Relaxed structures from a DFT study of the reaction BH3(g) → BH2* + H* (dissociative adsorption) at neighbouring atoms of two dimers in one row (bare Si and bare Si) on clean Si(001)-2×1

They can include metastable forms and reference structures, such as a clean host or a free molecule. Learned potentials proposed many of the starting structures, and made any amorphous part.

A slab (BH35Si112), relaxed in r2SCAN+rVV10 with the first 64 atoms held:
148
Lattice="15.3748 0 0 0 15.3748 0 0 0 25" pbc="T T F"
H 1.922 0.789 6
H 5.766 0.789 6
H 9.609 0.789 6
H 13.453 0.789 6
H 1.922 3.055 6
H 5.766 3.055 6
H 9.609 3.055 6
H 13.453 3.055 6
H 1.922 4.633 6
H 5.766 4.633 6
H 9.609 4.633 6
H 13.453 4.633 6
H 1.922 6.899 6
H 5.766 6.899 6
H 9.609 6.899 6
H 13.453 6.899 6
H 1.922 8.476 6
H 5.766 8.476 6
H 9.609 8.476 6
H 13.453 8.476 6
H 1.922 10.742 6
H 5.766 10.742 6
H 9.609 10.742 6
H 13.453 10.742 6
H 1.922 12.32 6
H 5.766 12.32 6
H 9.609 12.32 6
H 13.453 12.32 6
H 1.922 14.586 6
H 5.766 14.586 6
H 9.609 14.586 6
H 13.453 14.586 6
Si 1.922 1.922 6.968
Si 5.766 1.922 6.968
Si 9.609 1.922 6.968
Si 13.453 1.922 6.968
Si 1.922 5.766 6.968
Si 5.766 5.766 6.968
Si 9.609 5.766 6.968
Si 13.453 5.766 6.968
Si 1.922 9.609 6.968
Si 5.766 9.609 6.968
Si 9.609 9.609 6.968
Si 13.453 9.609 6.968
Si 1.922 13.453 6.968
Si 5.766 13.453 6.968
Si 9.609 13.453 6.968
Si 13.453 13.453 6.968
Si 0 1.922 8.327
Si 3.844 1.922 8.327
Si 7.687 1.922 8.327
Si 11.531 1.922 8.327
Si 0 5.766 8.327
Si 3.844 5.766 8.327
Si 7.687 5.766 8.327
Si 11.531 5.766 8.327
Si 0 9.609 8.327
Si 3.844 9.609 8.327
Si 7.687 9.609 8.327
Si 11.531 9.609 8.327
Si 0 13.453 8.327
Si 3.844 13.453 8.327
Si 7.687 13.453 8.327
Si 11.531 13.453 8.327
Si 3.863 0.002 9.683
Si 7.629 0 9.682
Si 11.552 0.003 9.68
Si 15.318 0.002 9.676
Si 3.904 3.841 9.675
Si 7.672 3.842 9.682
Si 11.597 3.842 9.68
Si 15.36 3.842 9.683
Si 3.864 7.689 9.684
Si 7.642 7.692 9.692
Si 11.547 7.694 9.692
Si 15.316 7.687 9.679
Si 3.901 11.533 9.677
Si 7.667 11.528 9.688
Si 11.565 11.521 9.7
Si 15.353 11.531 9.684
Si 1.894 0.002 10.938
Si 1.954 3.845 10.939
Si 9.642 3.833 10.937
Si 1.894 7.688 10.939
Si 1.948 11.534 10.938
Si 9.589 15.368 10.938
Si 9.592 7.706 10.978
Si 9.61 11.49 10.988
Si 5.739 0.003 11.138
Si 13.434 0.009 11.128
Si 5.788 3.837 11.126
Si 13.485 3.842 11.138
Si 5.745 7.698 11.137
Si 13.434 7.685 11.136
Si 5.782 11.54 11.132
Si 13.471 11.53 11.135
Si 9.661 5.756 12.243
Si 9.583 13.446 12.249
Si 1.923 1.923 12.265
Si 9.612 1.914 12.273
Si 1.928 5.766 12.266
Si 1.923 9.612 12.263
Si 1.926 13.456 12.265
Si 9.574 9.585 12.378
Si 5.766 1.925 12.548
Si 13.458 1.92 12.548
Si 5.742 5.761 12.519
Si 13.465 5.761 12.542
Si 5.755 9.623 12.542
Si 13.471 9.61 12.541
Si 5.771 13.462 12.544
Si 13.476 13.463 12.525
Si 7.796 5.771 13.701
Si 11.441 13.428 13.747
Si 0.11 1.815 13.802
Si 7.791 1.805 13.809
Si 3.738 2.032 13.801
Si 11.433 2.029 13.808
Si 3.738 5.659 13.806
Si 11.439 5.68 13.78
Si 0.113 5.873 13.798
Si 0.114 9.5 13.801
Si 11.457 9.619 13.805
Si 3.736 9.722 13.796
Si 3.744 13.351 13.797
Si 7.812 13.548 13.766
Si 0.113 13.564 13.8
Si 7.722 9.638 13.875
Si 2.854 0.002 14.532
Si 10.497 0.031 14.532
Si 0.996 3.845 14.535
Si 8.733 3.804 14.518
Si 2.86 7.693 14.536
Si 0.995 11.532 14.532
Si 10.878 7.645 14.917
Si 8.522 7.538 15.044
Si 10.763 11.546 14.955
Si 8.362 11.625 14.986
Si 10.943 3.857 15.239
Si 8.281 15.358 15.245
Si 0.63 0.002 15.263
Si 3.219 3.844 15.264
Si 0.635 7.685 15.26
Si 3.219 11.536 15.255
H 6.113 8.452 15.837
B 7.286 8.663 15.981
H 7.871 11.739 16.384
H 7.674 9.448 16.787

A slab (BH35Si112), relaxed in r2SCAN+rVV10 with the first 64 atoms held:
148
Lattice="15.3748 0 0 0 15.3748 0 0 0 25" pbc="T T F"
H 1.922 0.789 6
H 5.766 0.789 6
H 9.609 0.789 6
H 13.453 0.789 6
H 1.922 3.055 6
H 5.766 3.055 6
H 9.609 3.055 6
H 13.453 3.055 6
H 1.922 4.633 6
H 5.766 4.633 6
H 9.609 4.633 6
H 13.453 4.633 6
H 1.922 6.899 6
H 5.766 6.899 6
H 9.609 6.899 6
H 13.453 6.899 6
H 1.922 8.476 6
H 5.766 8.476 6
H 9.609 8.476 6
H 13.453 8.476 6
H 1.922 10.742 6
H 5.766 10.742 6
H 9.609 10.742 6
H 13.453 10.742 6
H 1.922 12.32 6
H 5.766 12.32 6
H 9.609 12.32 6
H 13.453 12.32 6
H 1.922 14.586 6
H 5.766 14.586 6
H 9.609 14.586 6
H 13.453 14.586 6
Si 1.922 1.922 6.968
Si 5.766 1.922 6.968
Si 9.609 1.922 6.968
Si 13.453 1.922 6.968
Si 1.922 5.766 6.968
Si 5.766 5.766 6.968
Si 9.609 5.766 6.968
Si 13.453 5.766 6.968
Si 1.922 9.609 6.968
Si 5.766 9.609 6.968
Si 9.609 9.609 6.968
Si 13.453 9.609 6.968
Si 1.922 13.453 6.968
Si 5.766 13.453 6.968
Si 9.609 13.453 6.968
Si 13.453 13.453 6.968
Si 0 1.922 8.327
Si 3.844 1.922 8.327
Si 7.687 1.922 8.327
Si 11.531 1.922 8.327
Si 0 5.766 8.327
Si 3.844 5.766 8.327
Si 7.687 5.766 8.327
Si 11.531 5.766 8.327
Si 0 9.609 8.327
Si 3.844 9.609 8.327
Si 7.687 9.609 8.327
Si 11.531 9.609 8.327
Si 0 13.453 8.327
Si 3.844 13.453 8.327
Si 7.687 13.453 8.327
Si 11.531 13.453 8.327
Si 3.862 0 9.684
Si 7.624 0.001 9.681
Si 11.552 0.004 9.68
Si 15.313 0.001 9.68
Si 3.907 3.844 9.681
Si 7.673 3.844 9.687
Si 11.593 3.844 9.685
Si 15.357 3.844 9.688
Si 3.861 7.687 9.685
Si 7.624 7.686 9.681
Si 11.552 7.684 9.68
Si 15.313 7.686 9.68
Si 3.91 11.531 9.685
Si 7.668 11.531 9.686
Si 11.585 11.531 9.686
Si 15.356 11.531 9.688
Si 1.892 0 10.939
Si 9.585 0.007 10.93
Si 1.953 3.844 10.94
Si 9.641 3.844 10.949
Si 1.891 7.688 10.94
Si 9.585 7.68 10.93
Si 1.953 11.532 10.941
Si 9.631 11.531 10.952
Si 13.427 0.007 11.137
Si 5.793 3.844 11.14
Si 13.478 3.844 11.147
Si 5.738 7.689 11.141
Si 13.427 7.681 11.137
Si 13.473 11.532 11.142
Si 5.738 15.373 11.141
Si 5.795 11.531 11.15
Si 1.92 1.921 12.266
Si 9.604 1.919 12.272
Si 1.92 5.766 12.267
Si 9.603 5.768 12.272
Si 1.923 9.61 12.268
Si 9.584 9.591 12.252
Si 1.922 13.454 12.269
Si 9.584 13.471 12.253
Si 5.762 1.921 12.547
Si 5.762 5.766 12.546
Si 13.46 9.601 12.542
Si 13.46 13.462 12.543
Si 13.45 1.922 12.559
Si 13.449 5.766 12.558
Si 5.772 9.604 12.558
Si 5.772 13.458 12.558
Si 0.109 1.814 13.806
Si 7.785 1.813 13.805
Si 3.736 2.027 13.801
Si 11.417 2.036 13.814
Si 3.736 5.659 13.802
Si 11.417 5.651 13.815
Si 0.107 5.872 13.807
Si 7.784 5.873 13.806
Si 0.108 9.498 13.805
Si 7.814 9.488 13.794
Si 11.416 9.629 13.768
Si 3.739 9.716 13.804
Si 3.739 13.345 13.805
Si 11.416 13.434 13.768
Si 0.109 13.565 13.806
Si 7.813 13.574 13.795
Si 2.85 -0.001 14.538
Si 0.999 3.843 14.537
Si 8.66 3.843 14.538
Si 2.852 7.688 14.538
Si 0.991 11.531 14.535
Si 10.486 0.041 14.562
Si 10.487 7.647 14.561
Si 8.473 11.531 14.749
Si 10.822 11.531 15.001
Si 0.626 0.002 15.272
Si 8.27 0.007 15.284
Si 3.223 3.843 15.262
Si 10.883 3.844 15.266
Si 0.628 7.686 15.267
Si 8.27 7.68 15.282
Si 3.214 11.531 15.266
H 8.305 11.529 16.349
B 9.685 11.532 16.684
H 9.692 10.493 17.276
H 9.69 12.574 17.272

A slab (BH35Si112), relaxed in r2SCAN+rVV10 with the first 64 atoms held:
148
Lattice="15.3748 0 0 0 15.3748 0 0 0 25" pbc="T T F"
H 1.922 0.789 6
H 5.766 0.789 6
H 9.609 0.789 6
H 13.453 0.789 6
H 1.922 3.055 6
H 5.766 3.055 6
H 9.609 3.055 6
H 13.453 3.055 6
H 1.922 4.633 6
H 5.766 4.633 6
H 9.609 4.633 6
H 13.453 4.633 6
H 1.922 6.899 6
H 5.766 6.899 6
H 9.609 6.899 6
H 13.453 6.899 6
H 1.922 8.476 6
H 5.766 8.476 6
H 9.609 8.476 6
H 13.453 8.476 6
H 1.922 10.742 6
H 5.766 10.742 6
H 9.609 10.742 6
H 13.453 10.742 6
H 1.922 12.32 6
H 5.766 12.32 6
H 9.609 12.32 6
H 13.453 12.32 6
H 1.922 14.586 6
H 5.766 14.586 6
H 9.609 14.586 6
H 13.453 14.586 6
Si 1.922 1.922 6.968
Si 5.766 1.922 6.968
Si 9.609 1.922 6.968
Si 13.453 1.922 6.968
Si 1.922 5.766 6.968
Si 5.766 5.766 6.968
Si 9.609 5.766 6.968
Si 13.453 5.766 6.968
Si 1.922 9.609 6.968
Si 5.766 9.609 6.968
Si 9.609 9.609 6.968
Si 13.453 9.609 6.968
Si 1.922 13.453 6.968
Si 5.766 13.453 6.968
Si 9.609 13.453 6.968
Si 13.453 13.453 6.968
Si 0 1.922 8.327
Si 3.844 1.922 8.327
Si 7.687 1.922 8.327
Si 11.531 1.922 8.327
Si 0 5.766 8.327
Si 3.844 5.766 8.327
Si 7.687 5.766 8.327
Si 11.531 5.766 8.327
Si 0 9.609 8.327
Si 3.844 9.609 8.327
Si 7.687 9.609 8.327
Si 11.531 9.609 8.327
Si 0 13.453 8.327
Si 3.844 13.453 8.327
Si 7.687 13.453 8.327
Si 11.531 13.453 8.327
Si 3.865 0 9.686
Si 7.626 0.002 9.682
Si 11.551 0.004 9.679
Si 15.316 0.002 9.679
Si 3.907 3.844 9.681
Si 7.673 3.844 9.687
Si 11.595 3.843 9.683
Si 15.357 3.844 9.688
Si 3.865 7.687 9.686
Si 7.626 7.686 9.682
Si 11.55 7.684 9.68
Si 15.316 7.685 9.679
Si 3.909 11.531 9.685
Si 7.663 11.531 9.685
Si 11.579 11.531 9.687
Si 15.357 11.531 9.688
Si 1.894 0.001 10.939
Si 9.586 0.007 10.935
Si 1.953 3.844 10.941
Si 9.643 3.844 10.945
Si 1.894 7.688 10.939
Si 9.586 7.679 10.935
Si 1.953 11.531 10.942
Si 9.624 11.531 10.953
Si 13.428 0.01 11.131
Si 5.792 3.844 11.14
Si 13.477 3.844 11.148
Si 5.741 7.69 11.145
Si 13.429 7.678 11.131
Si 13.469 11.531 11.138
Si 5.741 15.372 11.145
Si 5.791 11.531 11.152
Si 1.92 1.921 12.267
Si 9.605 1.923 12.272
Si 1.919 5.767 12.267
Si 9.605 5.764 12.273
Si 1.923 9.608 12.268
Si 9.562 9.593 12.255
Si 1.924 13.455 12.268
Si 9.562 13.469 12.256
Si 5.761 1.924 12.548
Si 5.761 5.764 12.548
Si 13.471 9.598 12.534
Si 13.47 13.464 12.533
Si 13.448 1.92 12.558
Si 13.448 5.767 12.557
Si 5.779 9.605 12.563
Si 5.779 13.458 12.562
Si 11.422 9.585 13.749
Si 11.422 13.478 13.75
Si 0.106 1.81 13.805
Si 7.785 1.821 13.805
Si 3.734 2.029 13.805
Si 11.418 2.043 13.818
Si 11.419 5.645 13.819
Si 3.734 5.661 13.804
Si 0.105 5.875 13.805
Si 7.785 5.865 13.806
Si 0.111 9.494 13.806
Si 7.812 9.536 13.814
Si 3.741 9.716 13.802
Si 3.742 13.348 13.801
Si 7.812 13.526 13.814
Si 0.111 13.565 13.804
Si 2.852 -0.001 14.539
Si 0.986 3.842 14.537
Si 8.68 3.843 14.539
Si 2.85 7.691 14.539
Si 0.988 11.529 14.534
Si 10.456 0.061 14.559
Si 10.457 7.627 14.559
Si 10.599 11.531 14.748
Si 8.272 11.531 14.986
Si 0.627 0.001 15.271
Si 8.248 -0.001 15.265
Si 3.208 3.845 15.26
Si 10.903 3.844 15.283
Si 0.626 7.683 15.274
Si 8.249 7.688 15.264
Si 3.209 11.532 15.256
H 10.829 11.532 16.334
B 9.436 11.533 16.67
H 9.456 10.495 17.267
H 9.456 12.574 17.26

A slab (BH35Si112), relaxed in r2SCAN+rVV10 with the first 64 atoms held:
148
Lattice="15.3748 0 0 0 15.3748 0 0 0 25" pbc="T T F"
H 1.922 0.789 6
H 5.766 0.789 6
H 9.609 0.789 6
H 13.453 0.789 6
H 1.922 3.055 6
H 5.766 3.055 6
H 9.609 3.055 6
H 13.453 3.055 6
H 1.922 4.633 6
H 5.766 4.633 6
H 9.609 4.633 6
H 13.453 4.633 6
H 1.922 6.899 6
H 5.766 6.899 6
H 9.609 6.899 6
H 13.453 6.899 6
H 1.922 8.476 6
H 5.766 8.476 6
H 9.609 8.476 6
H 13.453 8.476 6
H 1.922 10.742 6
H 5.766 10.742 6
H 9.609 10.742 6
H 13.453 10.742 6
H 1.922 12.32 6
H 5.766 12.32 6
H 9.609 12.32 6
H 13.453 12.32 6
H 1.922 14.586 6
H 5.766 14.586 6
H 9.609 14.586 6
H 13.453 14.586 6
Si 1.922 1.922 6.968
Si 5.766 1.922 6.968
Si 9.609 1.922 6.968
Si 13.453 1.922 6.968
Si 1.922 5.766 6.968
Si 5.766 5.766 6.968
Si 9.609 5.766 6.968
Si 13.453 5.766 6.968
Si 1.922 9.609 6.968
Si 5.766 9.609 6.968
Si 9.609 9.609 6.968
Si 13.453 9.609 6.968
Si 1.922 13.453 6.968
Si 5.766 13.453 6.968
Si 9.609 13.453 6.968
Si 13.453 13.453 6.968
Si 0 1.922 8.327
Si 3.844 1.922 8.327
Si 7.687 1.922 8.327
Si 11.531 1.922 8.327
Si 0 5.766 8.327
Si 3.844 5.766 8.327
Si 7.687 5.766 8.327
Si 11.531 5.766 8.327
Si 0 9.609 8.327
Si 3.844 9.609 8.327
Si 7.687 9.609 8.327
Si 11.531 9.609 8.327
Si 0 13.453 8.327
Si 3.844 13.453 8.327
Si 7.687 13.453 8.327
Si 11.531 13.453 8.327
Si 3.872 0.001 9.69
Si 7.644 0.001 9.689
Si 15.325 0.001 9.674
Si 3.892 3.843 9.674
Si 7.649 3.846 9.677
Si 11.567 3.844 9.693
Si 15.346 3.843 9.689
Si 3.876 7.685 9.686
Si 7.652 7.689 9.693
Si 11.562 7.689 9.677
Si 15.331 7.687 9.671
Si 3.892 11.532 9.672
Si 7.666 11.525 9.689
Si 11.566 11.529 9.7
Si 15.345 11.534 9.688
Si 11.565 15.373 9.678
Si 1.899 0.001 10.94
Si 1.943 3.844 10.94
Si 9.599 3.844 10.95
Si 1.904 7.687 10.936
Si 1.943 11.535 10.938
Si 9.61 15.364 10.944
Si 9.619 7.695 10.959
Si 9.612 11.509 10.986
Si 5.756 0.005 11.146
Si 13.447 0.004 11.126
Si 5.768 3.841 11.126
Si 13.46 3.839 11.145
Si 5.756 7.677 11.145
Si 13.448 7.691 11.113
Si 5.773 11.531 11.119
Si 13.463 11.548 11.147
Si 1.921 1.922 12.267
Si 9.605 1.915 12.272
Si 1.923 5.767 12.265
Si 9.564 5.772 12.271
Si 1.924 9.61 12.258
Si 9.598 9.588 12.342
Si 9.633 13.445 12.282
Si 1.92 13.454 12.269
Si 5.766 1.931 12.549
Si 13.452 1.915 12.549
Si 5.764 5.746 12.548
Si 13.478 5.778 12.524
Si 5.747 9.614 12.526
Si 13.482 9.605 12.521
Si 5.755 13.446 12.532
Si 13.443 13.477 12.553
Si 0.105 1.81 13.801
Si 11.425 1.823 13.802
Si 3.738 2.034 13.8
Si 7.791 2.027 13.807
Si 3.738 5.652 13.799
Si 7.786 5.692 13.8
Si 11.448 5.814 13.758
Si 0.112 5.88 13.801
Si 0.117 9.502 13.795
Si 7.746 9.611 13.801
Si 3.733 9.72 13.794
Si 11.492 9.668 13.81
Si 3.738 13.342 13.799
Si 7.779 13.395 13.785
Si 11.415 13.539 13.806
Si 0.101 13.569 13.801
Si 2.863 0.001 14.533
Si 8.705 0.013 14.548
Si 0.982 3.843 14.533
Si 10.5 3.835 14.533
Si 2.858 7.685 14.528
Si 0.987 11.539 14.53
Si 10.681 7.739 14.806
Si 8.301 7.664 14.981
Si 8.313 11.505 15.048
Si 10.956 11.583 14.997
Si 10.923 0.003 15.242
Si 8.286 3.857 15.242
Si 0.64 0.001 15.261
Si 3.204 3.844 15.26
Si 0.635 7.692 15.261
Si 3.211 11.53 15.258
H 7.87 7.652 16.407
B 9.644 11.483 16.533
H 9.704 10.403 17.059
H 9.663 12.514 17.148

A slab (BH35Si112), relaxed in r2SCAN+rVV10 with the first 64 atoms held:
148
Lattice="15.3748 0 0 0 15.3748 0 0 0 25" pbc="T T F"
H 1.922 0.789 6
H 5.766 0.789 6
H 9.609 0.789 6
H 13.453 0.789 6
H 1.922 3.055 6
H 5.766 3.055 6
H 9.609 3.055 6
H 13.453 3.055 6
H 1.922 4.633 6
H 5.766 4.633 6
H 9.609 4.633 6
H 13.453 4.633 6
H 1.922 6.899 6
H 5.766 6.899 6
H 9.609 6.899 6
H 13.453 6.899 6
H 1.922 8.476 6
H 5.766 8.476 6
H 9.609 8.476 6
H 13.453 8.476 6
H 1.922 10.742 6
H 5.766 10.742 6
H 9.609 10.742 6
H 13.453 10.742 6
H 1.922 12.32 6
H 5.766 12.32 6
H 9.609 12.32 6
H 13.453 12.32 6
H 1.922 14.586 6
H 5.766 14.586 6
H 9.609 14.586 6
H 13.453 14.586 6
Si 1.922 1.922 6.968
Si 5.766 1.922 6.968
Si 9.609 1.922 6.968
Si 13.453 1.922 6.968
Si 1.922 5.766 6.968
Si 5.766 5.766 6.968
Si 9.609 5.766 6.968
Si 13.453 5.766 6.968
Si 1.922 9.609 6.968
Si 5.766 9.609 6.968
Si 9.609 9.609 6.968
Si 13.453 9.609 6.968
Si 1.922 13.453 6.968
Si 5.766 13.453 6.968
Si 9.609 13.453 6.968
Si 13.453 13.453 6.968
Si 0 1.922 8.327
Si 3.844 1.922 8.327
Si 7.687 1.922 8.327
Si 11.531 1.922 8.327
Si 0 5.766 8.327
Si 3.844 5.766 8.327
Si 7.687 5.766 8.327
Si 11.531 5.766 8.327
Si 0 9.609 8.327
Si 3.844 9.609 8.327
Si 7.687 9.609 8.327
Si 11.531 9.609 8.327
Si 0 13.453 8.327
Si 3.844 13.453 8.327
Si 7.687 13.453 8.327
Si 11.531 13.453 8.327
Si 3.873 0.002 9.688
Si 7.651 -0.001 9.694
Si 15.326 0.001 9.674
Si 3.894 3.843 9.675
Si 7.65 3.845 9.678
Si 11.566 3.843 9.694
Si 15.345 3.842 9.69
Si 3.876 7.685 9.687
Si 7.651 7.689 9.694
Si 11.562 7.69 9.678
Si 15.33 7.686 9.671
Si 3.89 11.531 9.672
Si 7.659 11.529 9.681
Si 11.568 11.531 9.695
Si 15.343 11.533 9.688
Si 11.564 15.372 9.681
Si 1.901 0.002 10.939
Si 1.944 3.844 10.94
Si 1.903 7.686 10.936
Si 1.942 11.532 10.937
Si 9.599 3.85 10.953
Si 9.616 7.696 10.96
Si 9.607 11.52 10.966
Si 9.616 15.364 10.96
Si 5.758 0.01 11.144
Si 13.448 0.002 11.125
Si 5.77 3.846 11.13
Si 13.459 3.838 11.146
Si 5.756 7.676 11.146
Si 13.449 7.686 11.114
Si 5.771 11.528 11.118
Si 13.461 11.539 11.147
Si 1.923 1.922 12.268
Si 9.606 1.922 12.276
Si 1.924 5.767 12.266
Si 9.575 5.773 12.276
Si 1.922 9.609 12.26
Si 9.605 9.613 12.307
Si 9.634 13.435 12.295
Si 1.92 13.454 12.263
Si 13.471 5.773 12.528
Si 5.752 9.613 12.527
Si 13.472 9.597 12.524
Si 5.746 13.449 12.522
Si 13.452 13.472 12.546
Si 5.767 1.935 12.551
Si 13.453 1.912 12.55
Si 5.774 5.75 12.557
Si 0.106 1.808 13.802
Si 11.426 1.817 13.807
Si 3.739 2.036 13.803
Si 7.791 2.039 13.812
Si 3.74 5.655 13.799
Si 7.803 5.702 13.809
Si 11.442 5.812 13.765
Si 0.11 5.877 13.799
Si 0.11 9.496 13.795
Si 7.766 9.597 13.781
Si 11.46 9.612 13.78
Si 3.735 9.717 13.793
Si 3.734 13.344 13.795
Si 7.762 13.409 13.778
Si 11.433 13.523 13.811
Si 0.105 13.565 13.797
Si 2.862 0.003 14.534
Si 8.695 0.022 14.545
Si 0.982 3.841 14.532
Si 10.508 3.827 14.541
Si 2.856 7.685 14.53
Si 0.985 11.531 14.528
Si 10.747 7.707 14.943
Si 8.352 7.666 14.993
Si 8.303 11.507 15.022
Si 10.963 11.552 14.975
Si 8.293 3.862 15.248
Si 10.911 15.365 15.225
Si 3.203 3.847 15.259
Si 0.63 7.688 15.262
Si 3.21 11.53 15.253
Si 0.639 15.372 15.26
H 7.856 7.682 16.399
B 9.647 11.506 16.498
H 9.675 10.439 17.05
H 9.658 12.549 17.093

A slab (BH35Si112), relaxed in r2SCAN+rVV10 with the first 64 atoms held:
148
Lattice="15.3748 0 0 0 15.3748 0 0 0 25" pbc="T T F"
H 1.922 0.789 6
H 5.766 0.789 6
H 9.609 0.789 6
H 13.453 0.789 6
H 1.922 3.055 6
H 5.766 3.055 6
H 9.609 3.055 6
H 13.453 3.055 6
H 1.922 4.633 6
H 5.766 4.633 6
H 9.609 4.633 6
H 13.453 4.633 6
H 1.922 6.899 6
H 5.766 6.899 6
H 9.609 6.899 6
H 13.453 6.899 6
H 1.922 8.476 6
H 5.766 8.476 6
H 9.609 8.476 6
H 13.453 8.476 6
H 1.922 10.742 6
H 5.766 10.742 6
H 9.609 10.742 6
H 13.453 10.742 6
H 1.922 12.32 6
H 5.766 12.32 6
H 9.609 12.32 6
H 13.453 12.32 6
H 1.922 14.586 6
H 5.766 14.586 6
H 9.609 14.586 6
H 13.453 14.586 6
Si 1.922 1.922 6.968
Si 5.766 1.922 6.968
Si 9.609 1.922 6.968
Si 13.453 1.922 6.968
Si 1.922 5.766 6.968
Si 5.766 5.766 6.968
Si 9.609 5.766 6.968
Si 13.453 5.766 6.968
Si 1.922 9.609 6.968
Si 5.766 9.609 6.968
Si 9.609 9.609 6.968
Si 13.453 9.609 6.968
Si 1.922 13.453 6.968
Si 5.766 13.453 6.968
Si 9.609 13.453 6.968
Si 13.453 13.453 6.968
Si 0 1.922 8.327
Si 3.844 1.922 8.327
Si 7.687 1.922 8.327
Si 11.531 1.922 8.327
Si 0 5.766 8.327
Si 3.844 5.766 8.327
Si 7.687 5.766 8.327
Si 11.531 5.766 8.327
Si 0 9.609 8.327
Si 3.844 9.609 8.327
Si 7.687 9.609 8.327
Si 11.531 9.609 8.327
Si 0 13.453 8.327
Si 3.844 13.453 8.327
Si 7.687 13.453 8.327
Si 11.531 13.453 8.327
Si 3.865 -0.001 9.689
Si 7.624 -0.001 9.683
Si 11.545 0.002 9.683
Si 15.315 0.002 9.678
Si 3.898 3.841 9.675
Si 7.665 3.845 9.683
Si 11.585 3.845 9.686
Si 15.354 3.843 9.684
Si 3.865 7.687 9.683
Si 7.636 7.691 9.685
Si 11.556 7.687 9.676
Si 15.319 7.687 9.675
Si 3.908 11.533 9.68
Si 7.677 11.527 9.697
Si 11.576 11.527 9.695
Si 15.361 11.533 9.683
Si 1.892 -0.001 10.94
Si 1.948 3.842 10.939
Si 9.629 3.843 10.95
Si 1.896 7.687 10.937
Si 9.599 7.71 10.939
Si 1.956 11.535 10.939
Si 9.579 15.364 10.94
Si 9.634 11.518 10.99
Si 13.428 0.007 11.13
Si 5.78 3.832 11.128
Si 13.476 3.839 11.139
Si 5.743 7.692 11.137
Si 13.434 7.685 11.125
Si 5.789 11.54 11.141
Si 13.479 11.542 11.131
Si 5.741 15.367 11.149
Si 9.616 5.788 12.25
Si 1.915 1.921 12.267
Si 9.597 1.918 12.273
Si 1.915 5.765 12.263
Si 1.927 9.609 12.261
Si 9.6 9.584 12.334
Si 1.927 13.454 12.272
Si 9.579 13.455 12.288
Si 5.733 5.754 12.521
Si 13.459 5.766 12.534
Si 5.756 9.614 12.542
Si 13.484 9.613 12.518
Si 13.461 13.467 12.536
Si 5.76 1.921 12.551
Si 13.446 1.918 12.552
Si 5.789 13.453 12.57
Si 7.763 5.79 13.744
Si 0.1 1.813 13.803
Si 7.779 1.788 13.819
Si 3.73 2.026 13.801
Si 11.413 2.018 13.804
Si 3.724 5.656 13.803
Si 11.428 5.682 13.775
Si 0.101 5.873 13.797
Si 0.116 9.505 13.792
Si 7.764 9.63 13.814
Si 3.734 9.718 13.802
Si 11.497 9.696 13.81
Si 3.747 13.346 13.804
Si 11.434 13.421 13.784
Si 7.819 13.498 13.835
Si 0.106 13.567 13.803
Si 0.983 3.843 14.535
Si 8.7 3.801 14.526
Si 2.841 7.689 14.533
Si 0.989 11.537 14.534
Si 2.851 15.37 14.538
Si 10.483 0.016 14.564
Si 10.732 7.708 14.675
Si 8.377 7.693 14.989
Si 8.29 11.548 15.053
Si 10.928 11.555 15.081
Si 10.919 3.858 15.233
Si 0.626 0.002 15.264
Si 3.207 3.84 15.261
Si 0.614 7.689 15.256
Si 3.211 11.533 15.26
Si 8.264 15.35 15.281
H 7.966 7.62 16.418
B 9.552 11.477 16.587
H 9.634 10.394 17.106
H 9.614 12.497 17.217
